Relaxed structures from a DFT study of these cases:
- cleavage on the (001) plane of TiSi2 (Fddd); C54 structure, axes b < a < c
- the (001) surface of TiSi2 (Fddd); C54 structure, axes b < a < c, cut between atomic planes 2.13 Å apart, with Ti and Si outermost on both sides

They can include metastable forms, forms that only their symmetry keeps from distorting, and reference structures, such as a clean host or a free molecule. Many lattices were held, and may come from another functional. Learned potentials proposed many of the starting structures, and made any amorphous part.

The crystal (TiSi2), relaxed in r2SCAN with the lattice free:
{"group": "Fddd", "origin": 2, "cell": {"a": 4.782, "b": 8.234, "c": 8.514}, "sites": [["Si", "16f", 0.125, 0.2876, 0.125], ["Ti", "8b", 0.125, 0.125, 0.625]]}

A slab (16 Si and 8 Ti atoms), relaxed in r2SCAN with the first 9 atoms held:
24
Lattice="4.761 0 0 2.3599 4.135 0 0 0 29.5" pbc="T T F"
Ti 0 0 12.636
Si 2.403 1.395 12.636
Si 4.718 2.74 12.636
Si 3.538 0.672 14.764
Ti 1.18 2.067 14.764
Si 3.583 3.463 14.764
Si 1.158 0.672 16.893
Ti 3.56 2.067 16.893
Si 5.963 3.463 16.893
Ti 1.606 2.238 6.341
Si 4.206 3.677 6.265
Si 1.164 0.698 8.307
Ti 3.583 2.061 8.325
Si 5.954 3.492 8.41
Si 4.779 1.403 10.497
Si 2.336 2.726 10.501
Ti 4.722 4.134 10.506
Ti 4.739 4.133 19.002
Si 4.751 1.375 19.052
Si 2.367 2.754 19.052
Si 2.297 1.408 21.102
Si 4.82 2.722 21.103
Ti 7.118 4.133 21.31
Si 3.56 2.063 22.919

A slab (16 Si and 8 Ti atoms), relaxed in r2SCAN with the first 6 atoms held:
24
Lattice="4.761 0 0 2.3599 4.135 0 0 0 27.4" pbc="T T F"
Si 3.539 0.673 12.636
Ti 1.181 2.068 12.636
Si 3.583 3.463 12.636
Si 1.159 0.673 14.764
Ti 3.561 2.068 14.764
Si 5.964 3.463 14.764
Si 1.07 0.728 6.275
Ti 3.562 2.065 6.258
Si 6.051 3.395 6.276
Ti 4.742 4.134 8.345
Si 4.781 1.4 8.398
Si 2.345 2.733 8.399
Ti 0.001 0 10.516
Si 2.412 1.382 10.52
Si 4.711 2.752 10.52
Ti 2.381 0.001 16.884
Si 4.792 1.383 16.88
Si 2.33 2.754 16.88
Si 2.397 1.402 19.001
Si 4.722 2.735 19.002
Ti 4.761 0.001 19.055
Si 3.452 0.74 21.124
Ti 5.941 2.071 21.142
Si 3.672 3.408 21.125

The crystal (TiSi2), relaxed in PBEsol with the lattice free:
{"group": "Fddd", "origin": 2, "cell": {"a": 4.764, "b": 8.185, "c": 8.499}, "sites": [["Si", "16f", 0.125, 0.2888, 0.125], ["Ti", "8b", 0.125, 0.125, 0.625]]}

The crystal (TiSi2), relaxed in RPBE with the lattice free:
{"group": "Fddd", "origin": 2, "cell": {"a": 4.834, "b": 8.318, "c": 8.601}, "sites": [["Si", "16f", 0.125, 0.2876, 0.125], ["Ti", "8b", 0.125, 0.125, 0.625]]}
